Relaxed structures: I4/mmm Pt2Si(101) on P42/mnm IrO2(101)

7 cells of Pt2Si(101) on 4 of IrO2(101), with [15-1] along [1-2-1]; the film is strained by +0.9% and −1.4% in the plane and +0.5% along its normal. The learned potential PET-MAD placed the film on the substrate, for up to three pairs of terminations. DFT then relaxed up to 6 Å on each side of the interface, with the rest of the substrate held and the rest of the film rigid, and the same atoms of each slab alone.

The interface (40 Ir, 80 O, 56 Pt and 28 Si atoms), relaxed in r2SCAN+rVV10:
204
Lattice="8.9403 5.4736 0 -8.9403 5.4736 0 0 0 38.4" pbc="T T F"
O -3.611 3.43 6.843
O 0.859 3.43 6.843
O 5.329 3.43 6.843
O -7.572 6.166 6.846
O -3.102 6.166 6.846
O 1.369 6.166 6.846
O 5.839 6.166 6.846
O 0.859 8.904 6.843
Ir 0.114 1.889 7.644
Ir -6.824 4.625 7.644
Ir -2.353 4.625 7.644
Ir 2.117 4.625 7.644
Ir 6.587 4.625 7.644
Ir -4.356 7.362 7.644
Ir 0.114 7.362 7.644
Ir 4.584 7.362 7.644
O -1.372 2.982 8.41
O 3.098 2.982 8.41
O -5.34 5.719 8.412
O -0.87 5.719 8.412
O 3.6 5.719 8.412
O 8.07 5.719 8.412
O -1.372 8.456 8.41
O 3.098 8.456 8.41
O 0.831 1.629 9.447
O -3.064 4.37 9.449
O 1.407 4.37 9.449
O 5.877 4.37 9.449
O -3.639 7.103 9.447
O 0.831 7.103 9.447
O 5.301 7.103 9.447
O 1.407 9.843 9.449
Ir -2.217 2.737 10.202
Ir 2.253 2.737 10.202
Ir -4.491 5.474 10.203
Ir -0.021 5.474 10.203
Ir 4.449 5.474 10.203
Ir 8.92 5.474 10.203
Ir -2.217 8.211 10.202
Ir 2.253 8.211 10.202
O -1.389 1.118 11.009
O -5.319 3.854 11.009
O -0.849 3.854 11.009
O 3.622 3.854 11.009
O -5.859 6.591 11.009
O -1.389 6.591 11.009
O 3.081 6.591 11.009
O -0.849 9.327 11.009
O -3.09 2.519 12.002
O 1.38 2.519 12.002
O -8.085 5.256 12.002
O -3.615 5.256 12.002
O 0.855 5.256 12.002
O 5.325 5.256 12.002
O -3.09 7.992 12.002
O 1.38 7.992 12.002
Ir -4.47 3.646 12.798
Ir 0 3.646 12.798
Ir 4.47 3.646 12.798
Ir -6.705 6.383 12.798
Ir -2.235 6.383 12.798
Ir 2.235 6.383 12.798
Ir 6.705 6.383 12.798
Ir 0 9.12 12.798
O -0.837 2.023 13.583
O -5.873 4.754 13.586
O -1.403 4.754 13.599
O 3.079 4.761 13.574
O 7.537 4.759 13.575
O -5.31 7.497 13.581
O -0.835 7.493 13.579
O 3.634 7.497 13.598
O -3.646 3.46 14.607
O 0.834 3.461 14.588
O 5.3 3.45 14.591
O -7.535 6.193 14.597
O -3.071 6.179 14.585
O 1.408 6.184 14.586
O 5.878 6.202 14.6
O 0.833 8.917 14.591
Ir -0.005 1.844 15.38
Ir -6.712 4.548 15.392
Ir -2.251 4.553 15.41
Ir 2.251 4.559 15.36
Ir 6.71 4.56 15.369
Ir -4.472 7.29 15.367
Ir 0.005 7.287 15.373
Ir 4.475 7.314 15.408
O 3.041 2.894 16.115
O -5.251 5.612 16.097
O 3.69 5.649 16.101
O 8.156 5.644 16.078
O -0.839 5.673 16.127
O -1.434 8.377 16.087
O -1.441 2.912 16.152
O 3.033 8.38 16.154
O 1.43 4.388 17.136
O 0.774 1.71 17.203
O 5.94 4.338 17.186
O -3.672 7.087 17.164
O 0.809 7.064 17.182
O 1.42 9.845 17.208
O -3.066 4.377 17.255
O 5.278 7.125 17.252
Ir -0.007 0.038 17.922
Ir 0.006 5.401 17.935
Ir 4.507 5.399 17.927
Ir -2.212 8.111 17.905
Ir 2.211 2.818 17.996
Ir -4.537 5.518 17.954
Ir 2.175 8.18 18.003
Ir -2.227 2.743 18.076
O 3.738 3.784 18.636
O -1.408 6.495 18.638
O -6.05 6.577 18.637
O -0.728 9.228 18.591
O -1.43 1.089 18.721
O -0.75 3.825 18.687
O 2.943 6.417 18.657
O -5.363 3.882 18.759
Pt 0.948 4.06 20.233
Si 2.47 5.909 20.209
Si -0.28 9.07 20.196
Pt -0.304 0.437 20.537
Si -5.241 3.979 20.453
Pt 4.688 4.919 20.541
Pt -5.279 6.409 20.525
Pt -2.998 3.298 20.646
Pt -1.734 7.229 20.553
Pt 1.737 8.119 20.759
Si 1.445 1.819 21.201
Si 6.308 6.49 21.192
Si -3.774 8.085 21.227
Si -1.272 4.82 21.29
Pt -7.165 4.979 22.044
Pt 0.464 6.223 22.038
Pt 4.08 7.23 21.981
Pt -2.003 9.584 21.991
Pt -0.752 2.593 22.103
Pt 3.007 3.364 22.053
Pt -3.381 5.633 22.151
Pt -5.07 4.037 23.628
Pt 6.428 6.402 23.619
Pt 0.107 8.708 23.562
Pt 1.353 1.732 23.697
Pt -1.225 4.83 23.735
Pt 2.612 5.611 23.663
Pt -3.753 8.008 23.666
Si -7.184 4.824 24.431
Si 0.496 6.431 24.437
Si 4.292 7.203 24.411
Si -2.008 9.538 24.439
Si -0.795 2.486 24.498
Si 3.044 3.309 24.466
Si -3.372 5.613 24.499
Pt -2.922 3.293 25.283
Pt 0.91 4.075 25.283
Pt 4.741 4.857 25.283
Pt 8.573 5.639 25.283
Pt -5.476 6.42 25.283
Pt -1.645 7.202 25.283
Pt 2.187 7.984 25.283
Pt -0.802 2.607 26.925
Pt 3.03 3.389 26.925
Pt -7.188 4.953 26.925
Pt -3.356 5.735 26.925
Pt 0.475 6.517 26.925
Pt 4.307 7.299 26.925
Pt -2.079 9.645 26.925
Si -0.385 0.291 27.735
Si -2.939 3.418 27.735
Si 0.892 4.2 27.735
Si 4.724 4.982 27.735
Si -5.493 6.546 27.735
Si -1.662 7.328 27.735
Si 2.17 8.11 27.735
Pt 1.311 1.889 28.574
Pt -5.075 4.235 28.574
Pt -1.243 5.017 28.574
Pt 2.588 5.799 28.574
Pt 6.42 6.581 28.574
Pt -3.797 8.145 28.574
Pt 0.034 8.927 28.574
Pt -0.369 0.313 30.148
Pt -2.923 3.441 30.148
Pt 0.908 4.223 30.148
Pt 4.74 5.005 30.148
Pt -5.478 6.569 30.148
Pt -1.646 7.351 30.148
Pt 2.186 8.133 30.148
Si 1.351 1.84 31.115
Si -5.035 4.186 31.115
Si -1.203 4.968 31.115
Si 2.628 5.749 31.115
Si 6.46 6.531 31.115
Si -3.758 8.095 31.115
Si 0.074 8.877 31.115
Pt -0.789 2.646 31.605
Pt 3.042 3.428 31.605
Pt 6.874 4.21 31.605
Pt -7.175 4.992 31.605
Pt -3.344 5.774 31.605
Pt 0.488 6.556 31.605
Pt 4.319 7.338 31.605

The strained slab of I4/mmm Pt2Si(101) alone (56 Pt and 28 Si atoms), relaxed in r2SCAN+rVV10:
84
Lattice="8.9403 5.4736 0 -8.9403 5.4736 0 0 0 25.6" pbc="T T F"
Pt -2.936 3.312 7.301
Pt 0.896 4.094 7.301
Pt 4.727 4.876 7.301
Pt 8.559 5.658 7.301
Pt -5.49 6.44 7.301
Pt -1.658 7.222 7.301
Pt 2.173 8.004 7.301
Si 1.312 1.77 7.816
Si -5.074 4.116 7.816
Si -1.243 4.898 7.816
Si 2.589 5.68 7.816
Si 6.42 6.462 7.816
Si -3.797 8.026 7.816
Si 0.034 8.808 7.816
Pt -0.801 2.523 8.747
Pt 3.031 3.305 8.747
Pt -7.187 4.869 8.747
Pt -3.355 5.651 8.747
Pt 0.476 6.433 8.747
Pt 4.308 7.215 8.747
Pt -2.078 9.561 8.747
Pt 1.355 1.724 10.333
Pt -5.031 4.07 10.333
Pt -1.199 4.852 10.333
Pt 2.632 5.634 10.333
Pt 6.464 6.416 10.333
Pt -3.754 7.98 10.333
Pt 0.078 8.762 10.333
Si -0.777 2.526 11.17
Si 3.054 3.308 11.17
Si -7.163 4.872 11.17
Si -3.332 5.654 11.17
Si 0.5 6.436 11.17
Si 4.332 7.218 11.17
Si -2.054 9.563 11.17
Pt -2.911 3.33 11.981
Pt 0.92 4.112 11.981
Pt 4.752 4.894 11.981
Pt 8.584 5.676 11.981
Pt -5.465 6.458 11.981
Pt -1.634 7.24 11.981
Pt 2.198 8.022 11.981
Pt -0.791 2.644 13.624
Pt 3.041 3.426 13.624
Pt 6.872 4.208 13.624
Pt -7.177 4.99 13.624
Pt -3.345 5.772 13.624
Pt 0.486 6.554 13.624
Pt 4.318 7.336 13.624
Si -0.374 0.328 14.434
Si -2.928 3.456 14.434
Si 0.903 4.237 14.434
Si 4.735 5.019 14.434
Si -5.482 6.583 14.434
Si -1.651 7.365 14.434
Si 2.181 8.147 14.434
Pt 1.322 1.927 15.273
Pt -5.064 4.272 15.273
Pt -1.232 5.054 15.273
Pt 2.599 5.836 15.273
Pt 6.431 6.618 15.273
Pt -3.787 8.182 15.273
Pt 0.045 8.964 15.273
Pt -0.358 0.35 16.847
Pt -2.912 3.478 16.847
Pt 0.919 4.26 16.847
Pt 4.751 5.042 16.847
Pt -5.467 6.606 16.847
Pt -1.635 7.388 16.847
Pt 2.196 8.17 16.847
Si 1.362 1.877 17.814
Si -5.024 4.223 17.814
Si -1.192 5.005 17.814
Si 2.639 5.787 17.814
Si 6.471 6.569 17.814
Si -3.747 8.133 17.814
Si 0.085 8.914 17.814
Pt -0.778 2.684 18.304
Pt 3.053 3.466 18.304
Pt 6.885 4.247 18.304
Pt -7.164 5.029 18.304
Pt -3.333 5.811 18.304
Pt 0.499 6.593 18.304
Pt 4.33 7.375 18.304
